Relaxed structures from a DFT study of one Mo atom on free-standing pristine monolayer 1H-MoS2, at 4% biaxial tension

They can include metastable forms and reference structures, such as a clean host or a free molecule. Learned potentials proposed many of the starting structures, and made any amorphous part.

A slab (Mo28S54, net moment 4 μB), relaxed in r2SCAN+rVV10:
82
Lattice="14.8468 8.5718 0 -14.8468 8.5718 0 0 0 17" pbc="T T F"
S -6.612 3.819 6.282
S -3.313 3.82 6.292
S -0.001 3.788 6.324
S 3.311 3.82 6.292
S 6.61 3.819 6.282
S -11.563 6.676 6.323
S -8.259 6.674 6.287
S -4.957 6.671 6.277
S -1.65 6.655 6.288
S 1.648 6.655 6.288
S 4.955 6.671 6.277
S 8.257 6.674 6.286
S 11.561 6.676 6.323
S -9.884 9.528 6.292
S -6.591 9.529 6.277
S -3.301 9.516 6.278
S -0.001 9.508 6.282
S 3.299 9.516 6.278
S 6.589 9.529 6.277
S 9.881 9.529 6.291
S -4.938 12.385 6.288
S -1.651 12.366 6.291
S 1.649 12.366 6.292
S 4.936 12.385 6.288
S -1.653 0.957 6.363
S 1.65 0.957 6.363
S -0.001 15.234 6.364
Mo -3.353 1.935 7.816
Mo 3.35 1.935 7.816
Mo -8.257 4.768 7.8
Mo -4.966 4.777 7.799
Mo -1.657 4.766 7.818
Mo 1.655 4.766 7.818
Mo 4.964 4.777 7.8
Mo 8.255 4.767 7.8
Mo -9.89 7.623 7.818
Mo -6.6 7.625 7.796
Mo -3.305 7.615 7.797
Mo -0.001 7.611 7.801
Mo 3.303 7.615 7.797
Mo 6.598 7.625 7.796
Mo 9.887 7.623 7.818
Mo -8.229 10.484 7.799
Mo -4.945 10.474 7.796
Mo -1.655 10.456 7.801
Mo 1.653 10.456 7.801
Mo 4.943 10.474 7.796
Mo 8.227 10.484 7.799
Mo -3.297 13.323 7.818
Mo -0.001 13.272 7.817
Mo 3.295 13.323 7.818
Mo -0.001 1.926 7.874
Mo -13.176 7.612 7.868
Mo 13.174 7.612 7.868
S -6.614 3.819 9.315
S -3.333 3.841 9.325
S 3.331 3.841 9.325
S 6.611 3.819 9.315
S -8.241 6.669 9.321
S -4.958 6.676 9.314
S -1.656 6.674 9.321
S 1.654 6.674 9.321
S 4.956 6.676 9.314
S 8.239 6.669 9.321
S -9.856 9.535 9.325
S -6.587 9.527 9.314
S -3.305 9.513 9.314
S -0.001 9.507 9.316
S 3.303 9.513 9.314
S 6.585 9.527 9.314
S 9.853 9.535 9.325
S -1.66 12.338 9.327
S 1.658 12.338 9.327
S -4.952 12.372 9.319
S 4.95 12.372 9.319
S -1.735 1.002 9.384
S 1.732 1.002 9.384
S -0.001 3.844 9.355
S -11.518 6.65 9.351
S 11.515 6.65 9.351
S -0.001 15.143 9.381
Mo -0.001 17.14 10.723

A slab (Mo28S54, net moment 2 μB), relaxed in r2SCAN+rVV10:
82
Lattice="14.8468 8.5718 0 -14.8468 8.5718 0 0 0 17" pbc="T T F"
S -6.585 3.8 6.282
S -3.293 3.805 6.295
S 3.331 3.805 6.295
S -8.234 6.658 6.28
S -4.935 6.659 6.282
S -1.639 6.657 6.288
S 1.677 6.657 6.288
S 4.973 6.659 6.282
S 8.271 6.658 6.28
S -9.873 9.519 6.288
S -6.578 9.512 6.274
S -3.281 9.514 6.274
S 0.019 9.508 6.28
S 3.319 9.514 6.274
S 6.616 9.512 6.274
S 9.912 9.519 6.288
S -8.224 12.372 6.282
S -4.931 12.369 6.274
S -1.631 12.364 6.282
S 1.669 12.364 6.282
S 4.969 12.369 6.274
S -3.277 15.219 6.288
S 0.019 15.212 6.295
S 3.315 15.219 6.288
S -1.623 0.945 6.362
S 0.019 3.79 6.362
S -13.185 9.517 6.362
Mo -4.944 4.759 7.807
Mo -1.674 4.779 7.822
Mo 1.712 4.779 7.822
Mo 4.982 4.759 7.807
Mo -9.877 7.607 7.802
Mo -6.582 7.612 7.794
Mo -3.286 7.621 7.798
Mo 0.019 7.61 7.802
Mo 3.324 7.621 7.798
Mo 6.62 7.612 7.794
Mo 9.915 7.607 7.802
Mo -11.483 10.488 7.822
Mo -8.215 10.464 7.798
Mo -4.93 10.465 7.791
Mo -1.633 10.461 7.794
Mo 1.671 10.461 7.794
Mo 4.968 10.465 7.79
Mo 8.253 10.464 7.798
Mo 11.521 10.488 7.822
Mo -6.575 13.322 7.794
Mo -3.289 13.311 7.798
Mo 0.019 13.306 7.807
Mo 3.326 13.311 7.798
Mo 6.613 13.322 7.794
Mo -1.633 16.128 7.822
Mo 1.671 16.128 7.822
Mo 0.019 1.893 7.889
S -3.313 3.817 9.334
S 3.351 3.817 9.334
S -8.227 6.654 9.311
S -4.94 6.669 9.315
S -1.647 6.686 9.323
S 1.684 6.686 9.323
S 4.978 6.669 9.314
S 8.265 6.654 9.311
S -9.844 9.511 9.323
S -6.572 9.513 9.312
S -3.284 9.519 9.312
S 0.019 9.515 9.311
S 3.322 9.519 9.312
S 6.61 9.513 9.312
S 9.882 9.511 9.323
S -8.212 12.371 9.314
S -4.934 12.363 9.312
S -1.638 12.354 9.314
S 1.676 12.354 9.314
S 4.972 12.363 9.312
S 8.25 12.371 9.315
S -3.299 15.198 9.323
S 0.019 15.189 9.334
S 3.337 15.198 9.322
S 0.019 3.906 9.379
S -13.085 9.459 9.379
S 13.123 9.459 9.379
Mo 0.019 1.893 10.726

A slab (Mo28S54, net moment 2 μB), relaxed in r2SCAN+rVV10:
82
Lattice="14.8468 8.5718 0 -14.8468 8.5718 0 0 0 17" pbc="T T F"
S -0.001 4.153 6.851
S -12.901 9.353 6.852
S 12.898 9.352 6.853
S -3.327 3.824 7.002
S 3.325 3.825 7.002
S -8.225 6.653 6.983
S -4.952 6.677 6.985
S -1.682 6.749 6.984
S 1.68 6.749 6.984
S 4.95 6.677 6.985
S 8.223 6.653 6.985
S -9.812 9.51 6.985
S -6.575 9.515 6.981
S 6.574 9.513 6.981
S 9.81 9.509 6.987
S -3.304 9.552 6.98
S -0.001 9.553 6.981
S 3.302 9.551 6.979
S -8.239 12.378 6.986
S -4.972 12.366 6.982
S -1.659 12.376 6.986
S 1.657 12.376 6.984
S 4.97 12.365 6.98
S 8.238 12.377 6.985
S -3.357 15.171 6.987
S -0.002 15.208 7.003
S 3.354 15.171 6.985
Mo -0.002 1.905 7.417
Mo -4.966 4.771 8.504
Mo 4.964 4.771 8.504
Mo -1.701 4.866 8.5
Mo 1.698 4.866 8.5
Mo -9.856 7.595 8.504
Mo -6.588 7.617 8.505
Mo 6.586 7.616 8.506
Mo 9.854 7.594 8.506
Mo -3.316 7.667 8.504
Mo -0.001 7.67 8.502
Mo 3.314 7.667 8.503
Mo -11.434 10.468 8.501
Mo -8.201 10.467 8.505
Mo -4.95 10.477 8.507
Mo -1.654 10.489 8.505
Mo 1.652 10.489 8.504
Mo 4.948 10.477 8.505
Mo 8.199 10.467 8.505
Mo 11.432 10.468 8.502
Mo -6.608 13.325 8.507
Mo -3.333 13.297 8.506
Mo -0.001 13.315 8.504
Mo 3.331 13.297 8.504
Mo 6.606 13.325 8.505
Mo -1.716 16.096 8.503
Mo 1.713 16.096 8.501
Mo -0.002 1.905 9.578
S -3.325 3.825 10.001
S 3.322 3.824 10.001
S -8.226 6.654 10.027
S -4.951 6.676 10.024
S -1.681 6.747 10.02
S 1.679 6.747 10.019
S 4.948 6.676 10.024
S 8.223 6.654 10.029
S -9.815 9.511 10.021
S -6.576 9.514 10.031
S -3.303 9.55 10.03
S 6.573 9.514 10.031
S 9.813 9.511 10.023
S -0.001 9.551 10.025
S 3.301 9.55 10.029
S -8.242 12.378 10.025
S -4.971 12.366 10.032
S -1.657 12.376 10.024
S 1.656 12.376 10.023
S 4.969 12.366 10.03
S 8.239 12.378 10.024
S -3.354 15.172 10.023
S 0 15.21 10.002
S 3.352 15.173 10.021
S -0.001 4.152 10.147
S -12.903 9.354 10.148
S 12.901 9.354 10.149

A slab (Mo28S54), relaxed in r2SCAN+rVV10:
82
Lattice="14.8468 8.5718 0 -14.8468 8.5718 0 0 0 17" pbc="T T F"
S -0.001 4.059 6.714
S -6.618 3.822 6.89
S -3.356 3.798 6.902
S 3.353 3.798 6.902
S 6.616 3.822 6.89
S -8.194 6.657 6.894
S -4.909 6.681 6.901
S -1.653 6.694 6.914
S 1.651 6.694 6.914
S 4.907 6.681 6.901
S 8.192 6.657 6.893
S -12.949 9.432 6.923
S 12.947 9.432 6.923
S -9.782 9.508 6.905
S -6.521 9.52 6.885
S 6.519 9.52 6.885
S 9.78 9.508 6.905
S -3.242 9.555 6.932
S 3.24 9.555 6.932
S -4.93 12.382 6.922
S 4.928 12.382 6.922
S -11.487 6.651 6.959
S 11.485 6.651 6.959
S -0.001 9.558 6.961
S -1.593 12.451 7.002
S 1.592 12.451 7.002
S -0.001 15.38 7.162
Mo -0.001 1.913 7.815
Mo -1.69 4.748 8.39
Mo 1.687 4.748 8.39
Mo -8.237 4.763 8.419
Mo -4.96 4.776 8.418
Mo 4.958 4.776 8.418
Mo 8.235 4.763 8.419
Mo -9.792 7.595 8.439
Mo -6.549 7.618 8.414
Mo -3.277 7.636 8.438
Mo -0.001 7.621 8.449
Mo 3.275 7.636 8.438
Mo 6.547 7.618 8.414
Mo 9.79 7.595 8.439
Mo -8.152 10.477 8.402
Mo -4.913 10.474 8.432
Mo 4.911 10.474 8.432
Mo 8.15 10.477 8.402
Mo -11.365 10.487 8.462
Mo -1.632 10.507 8.488
Mo 1.63 10.507 8.488
Mo 11.362 10.487 8.462
Mo -3.324 13.329 8.473
Mo 3.322 13.329 8.473
Mo -12.96 7.643 8.616
Mo 12.958 7.643 8.615
Mo -0.001 13.423 8.562
S -0.001 3.465 9.676
Mo -0.001 0.938 9.892
S -3.335 3.825 9.94
S 3.332 3.825 9.94
S -1.644 6.625 9.937
S 1.642 6.625 9.937
S -8.165 6.652 9.949
S -4.926 6.672 9.945
S 4.924 6.672 9.945
S 8.163 6.652 9.949
S -9.7 9.524 9.941
S -6.539 9.516 9.939
S 6.536 9.516 9.939
S 9.698 9.524 9.941
S -8.234 12.382 9.929
S 8.232 12.382 9.929
S -11.357 6.587 10.024
S 11.355 6.587 10.024
S -3.283 9.529 9.974
S -0.001 9.517 9.995
S 3.281 9.529 9.974
S -4.979 12.363 9.957
S -1.658 12.417 10.023
S 1.656 12.417 10.023
S 4.977 12.363 9.958
S -0.001 15.518 10.126
S -12.562 9.353 10.286
S 12.56 9.353 10.286

A slab (Mo28S54), relaxed in r2SCAN+rVV10:
82
Lattice="14.8468 8.5718 0 -14.8468 8.5718 0 0 0 17" pbc="T T F"
S 0.053 4.339 6.649
S 12.757 9.198 6.649
S -3.225 3.756 6.835
S -8.219 6.64 6.946
S -4.923 6.676 6.894
S -1.651 6.914 6.857
S 9.675 9.386 6.857
S 8.245 12.339 6.894
S 4.934 6.622 6.997
S 8.186 6.59 6.968
S 1.707 6.764 6.982
S -9.865 9.487 7.034
S -6.569 9.511 6.955
S 3.298 9.535 6.98
S 6.531 9.466 6.951
S -3.291 9.596 6.951
S 0.026 9.601 6.968
S -8.258 12.345 7
S 4.967 12.347 6.955
S -4.968 12.362 6.98
S -1.627 12.402 6.997
S 1.668 12.393 7
S -3.363 15.126 6.982
S 3.339 15.213 7.034
S 3.321 3.736 7.06
S 0.066 15.242 7.06
S 1.595 0.974 7.332
Mo -0.917 2.424 7.55
Mo -1.628 5.029 8.302
Mo 11.319 10.309 8.302
Mo -4.914 4.732 8.363
Mo -6.553 7.587 8.447
Mo -3.295 7.68 8.436
Mo 8.189 10.428 8.436
Mo 6.64 13.296 8.447
Mo 4.958 4.73 8.539
Mo 1.687 4.853 8.472
Mo -9.815 7.561 8.522
Mo 6.573 7.577 8.498
Mo 9.813 7.554 8.471
Mo 0.005 7.711 8.471
Mo 3.32 7.65 8.512
Mo -8.185 10.435 8.509
Mo -4.94 10.473 8.488
Mo -1.635 10.505 8.497
Mo 1.667 10.497 8.511
Mo 4.948 10.456 8.488
Mo -6.616 13.294 8.511
Mo -3.324 13.285 8.512
Mo 0.024 13.327 8.539
Mo 3.359 13.285 8.509
Mo -1.718 16.098 8.473
Mo -11.406 10.405 8.659
Mo 1.774 16.089 8.66
Mo 0.362 1.686 9.243
S -3.239 3.765 9.775
S -0.052 3.969 9.833
S 13.025 9.474 9.833
S -6.532 3.784 9.925
S -4.902 6.606 9.925
S -8.15 6.6 9.992
S 8.21 6.624 10.024
S 1.654 6.73 10.005
S 4.947 6.653 10.037
S -1.664 6.766 9.97
S -6.536 9.464 10.003
S -3.293 9.536 9.998
S 3.312 9.54 10.033
S 6.583 9.497 9.998
S 9.796 9.472 9.971
S 0.009 9.564 10.024
S -8.231 12.338 10.041
S -4.965 12.347 10.033
S 5.024 12.342 10.003
S -1.648 12.375 10.037
S 1.688 12.373 10.041
S -3.36 15.188 10.005
S 3.307 3.832 10.067
S -9.706 9.446 10.079
S 3.454 15.096 10.079
S -0.025 15.206 10.067
S -12.701 9.227 10.351

A slab (Mo28S54, net moment 2 μB), relaxed in r2SCAN+rVV10:
82
Lattice="14.8468 8.5718 0 -14.8468 8.5718 0 0 0 17" pbc="T T F"
S -11.271 6.542 6.907
S -1.604 6.942 6.908
S 9.693 9.383 6.913
S -3.509 15.106 6.913
S -3.14 3.734 7.042
S -6.514 3.771 6.986
S 3.28 3.781 6.996
S -0.021 4.031 6.977
S -8.099 6.606 6.972
S -4.855 6.635 6.984
S 4.896 6.642 6.982
S 8.125 6.578 6.971
S 1.661 6.768 6.977
S -13 9.369 6.977
S 12.968 9.374 6.957
S -9.789 9.457 6.977
S -6.546 9.476 6.975
S 6.546 9.477 6.976
S -3.278 9.601 6.977
S 3.299 9.567 6.975
S 0.037 9.657 6.972
S -8.281 12.321 6.982
S -5 12.333 6.976
S 5.041 12.335 6.977
S -1.626 12.447 6.986
S 1.684 12.452 6.984
S 0.03 15.388 7.042
Mo 0.042 0.366 8.5
Mo -1.296 2.684 8.5
Mo -8.148 4.715 8.5
Mo -4.862 4.732 8.5
Mo 4.923 4.729 8.5
Mo 1.685 4.877 8.5
Mo -1.565 5.208 8.5
Mo -12.753 7.443 8.5
Mo 12.834 7.424 8.5
Mo -9.727 7.53 8.5
Mo 9.745 7.513 8.5
Mo -6.496 7.578 8.5
Mo 6.529 7.572 8.5
Mo -3.252 7.714 8.5
Mo 3.29 7.674 8.5
Mo 0.023 7.786 8.5
Mo 11.211 10.233 8.5
Mo -11.414 10.423 8.5
Mo -8.19 10.415 8.5
Mo 8.193 10.411 8.5
Mo -4.946 10.466 8.5
Mo 4.956 10.458 8.5
Mo -1.625 10.56 8.5
Mo 1.68 10.56 8.5
Mo -6.659 13.271 8.5
Mo -3.368 13.292 8.5
Mo 3.42 13.301 8.5
Mo 0.033 13.397 8.5
S -3.14 3.734 9.958
S -6.514 3.771 10.014
S 3.28 3.781 10.004
S -0.021 4.031 10.023
S -8.099 6.606 10.028
S -4.855 6.635 10.016
S 4.896 6.642 10.018
S 8.125 6.578 10.029
S 1.661 6.768 10.023
S -13 9.369 10.023
S 12.968 9.374 10.043
S -9.789 9.457 10.023
S -6.547 9.476 10.025
S 6.546 9.477 10.024
S -3.278 9.601 10.023
S 3.299 9.567 10.025
S 0.037 9.657 10.028
S -8.281 12.322 10.018
S -5 12.333 10.024
S 5.041 12.335 10.023
S -1.626 12.448 10.014
S 1.684 12.452 10.016
S 0.029 15.388 9.958
S -11.271 6.542 10.092
S -1.604 6.942 10.093
S 9.693 9.383 10.087
S -3.509 15.106 10.087

A slab (Mo28S54), relaxed in r2SCAN+rVV10:
82
Lattice="14.8468 8.5718 0 -14.8468 8.5718 0 0 0 17" pbc="T T F"
S -12.704 9.288 6.649
S 12.703 9.289 6.65
S -0.001 15.312 6.835
S 0 9.545 6.948
S -1.68 12.382 6.896
S 1.679 12.382 6.896
S -3.522 15.097 6.859
S 3.521 15.097 6.858
S -6.561 3.801 7
S 6.561 3.802 6.999
S -8.16 6.634 6.969
S 8.159 6.634 6.97
S -4.922 6.659 7.002
S -1.643 6.698 7.035
S 1.643 6.698 7.035
S 4.921 6.66 7.002
S -9.777 9.508 6.982
S -6.582 9.5 6.982
S -3.312 9.54 6.957
S 3.311 9.54 6.958
S 6.581 9.5 6.983
S 9.776 9.508 6.984
S -5.025 12.335 6.953
S 5.024 12.335 6.953
S -3.256 3.848 7.062
S 3.255 3.848 7.061
S -0.001 3.734 7.332
Mo -0.001 0.834 7.548
Mo -12.947 7.487 8.302
Mo 12.947 7.488 8.303
Mo -1.653 10.514 8.449
Mo 1.653 10.514 8.449
Mo -3.363 13.29 8.437
Mo 3.362 13.29 8.437
Mo 0 13.362 8.364
Mo -8.208 4.743 8.5
Mo 8.207 4.743 8.499
Mo -4.935 4.769 8.541
Mo 4.934 4.769 8.54
Mo -9.808 7.561 8.472
Mo -6.564 7.607 8.512
Mo 6.563 7.607 8.513
Mo 9.807 7.561 8.473
Mo -3.304 7.678 8.511
Mo 0 7.703 8.523
Mo 3.303 7.678 8.511
Mo -11.442 10.447 8.472
Mo 11.441 10.447 8.474
Mo -8.203 10.462 8.513
Mo -4.959 10.469 8.49
Mo 4.958 10.469 8.491
Mo 8.202 10.462 8.514
Mo -1.668 4.903 8.66
Mo 1.667 4.903 8.66
Mo -0.001 2.31 9.242
S -13.078 9.383 9.832
S 13.077 9.383 9.834
S 0 15.296 9.776
S -1.629 12.435 9.927
S 1.629 12.435 9.927
S -8.201 6.638 10.025
S 8.2 6.638 10.026
S -4.929 6.687 10.043
S 4.928 6.686 10.043
S -9.834 9.48 10.005
S -6.57 9.51 10.034
S 6.569 9.51 10.035
S 9.833 9.479 10.007
S -3.288 9.591 10.005
S 0 9.626 9.994
S 3.287 9.591 10.006
S -8.253 12.369 10.038
S -4.972 12.364 10
S 4.971 12.364 10
S 8.252 12.37 10.039
S -3.386 15.16 9.972
S 3.386 15.16 9.971
S -3.331 3.787 10.068
S 3.331 3.787 10.067
S -1.687 6.854 10.081
S 1.686 6.854 10.081
S 0 4.37 10.351

A slab (Mo28S54, net moment 4 μB), relaxed in r2SCAN+rVV10:
82
Lattice="14.8468 8.5718 0 -14.8468 8.5718 0 0 0 17" pbc="T T F"
S 0.031 4.274 6.598
S 12.808 9.257 6.599
S -3.275 3.791 6.766
S -4.936 6.689 6.813
S -1.662 6.898 6.772
S 9.687 9.412 6.773
S 8.231 12.35 6.813
S -8.226 6.649 6.867
S 4.932 6.623 6.908
S 8.194 6.606 6.876
S 1.701 6.752 6.882
S -6.57 9.522 6.868
S 3.292 9.529 6.889
S 6.528 9.47 6.856
S -3.293 9.604 6.856
S 0.022 9.594 6.876
S 4.961 12.349 6.868
S -8.253 12.352 6.911
S -4.961 12.377 6.889
S -1.625 12.41 6.908
S 1.668 12.392 6.911
S -3.352 15.144 6.882
S 3.326 3.725 6.982
S -11.512 6.649 6.967
S -9.869 9.494 6.967
S 0.082 15.25 6.982
S 1.569 0.994 7.36
Mo -0.899 2.42 7.635
Mo -1.673 5.017 8.231
Mo 11.311 10.361 8.232
Mo -4.939 4.751 8.29
Mo -3.3 7.694 8.346
Mo 8.179 10.432 8.346
Mo 1.697 4.857 8.375
Mo -9.812 7.565 8.45
Mo -6.558 7.601 8.364
Mo 3.309 7.642 8.42
Mo 6.573 7.587 8.404
Mo 9.827 7.57 8.379
Mo 0.003 7.698 8.378
Mo -8.176 10.446 8.427
Mo -4.936 10.485 8.396
Mo -1.639 10.507 8.404
Mo 1.662 10.492 8.418
Mo 4.944 10.453 8.396
Mo -6.611 13.307 8.418
Mo -3.319 13.306 8.42
Mo 3.357 13.279 8.427
Mo 6.63 13.3 8.364
Mo -1.712 16.094 8.375
Mo 4.964 4.735 8.452
Mo 0.026 13.326 8.451
Mo -11.386 10.415 8.611
Mo 1.779 16.074 8.61
Mo 0.445 1.645 9.335
S -3.284 3.795 9.731
S -0.067 3.95 9.744
S 13.039 9.504 9.744
S -6.553 3.785 9.844
S -4.91 6.631 9.844
S -8.148 6.604 9.912
S 8.218 6.639 9.926
S 11.493 6.639 9.921
S 1.642 6.72 9.921
S 4.949 6.661 9.945
S -1.675 6.768 9.875
S -6.528 9.48 9.918
S -3.293 9.548 9.908
S 3.306 9.534 9.939
S 6.577 9.499 9.909
S 9.793 9.487 9.876
S 0.004 9.556 9.926
S 5.018 12.334 9.918
S -4.959 12.363 9.939
S -1.649 12.376 9.944
S 3.31 3.856 9.987
S -9.681 9.453 10.008
S -8.221 12.353 9.954
S 1.683 12.364 9.954
S 3.464 15.078 10.007
S -0.039 15.198 9.987
S -12.606 9.177 10.402
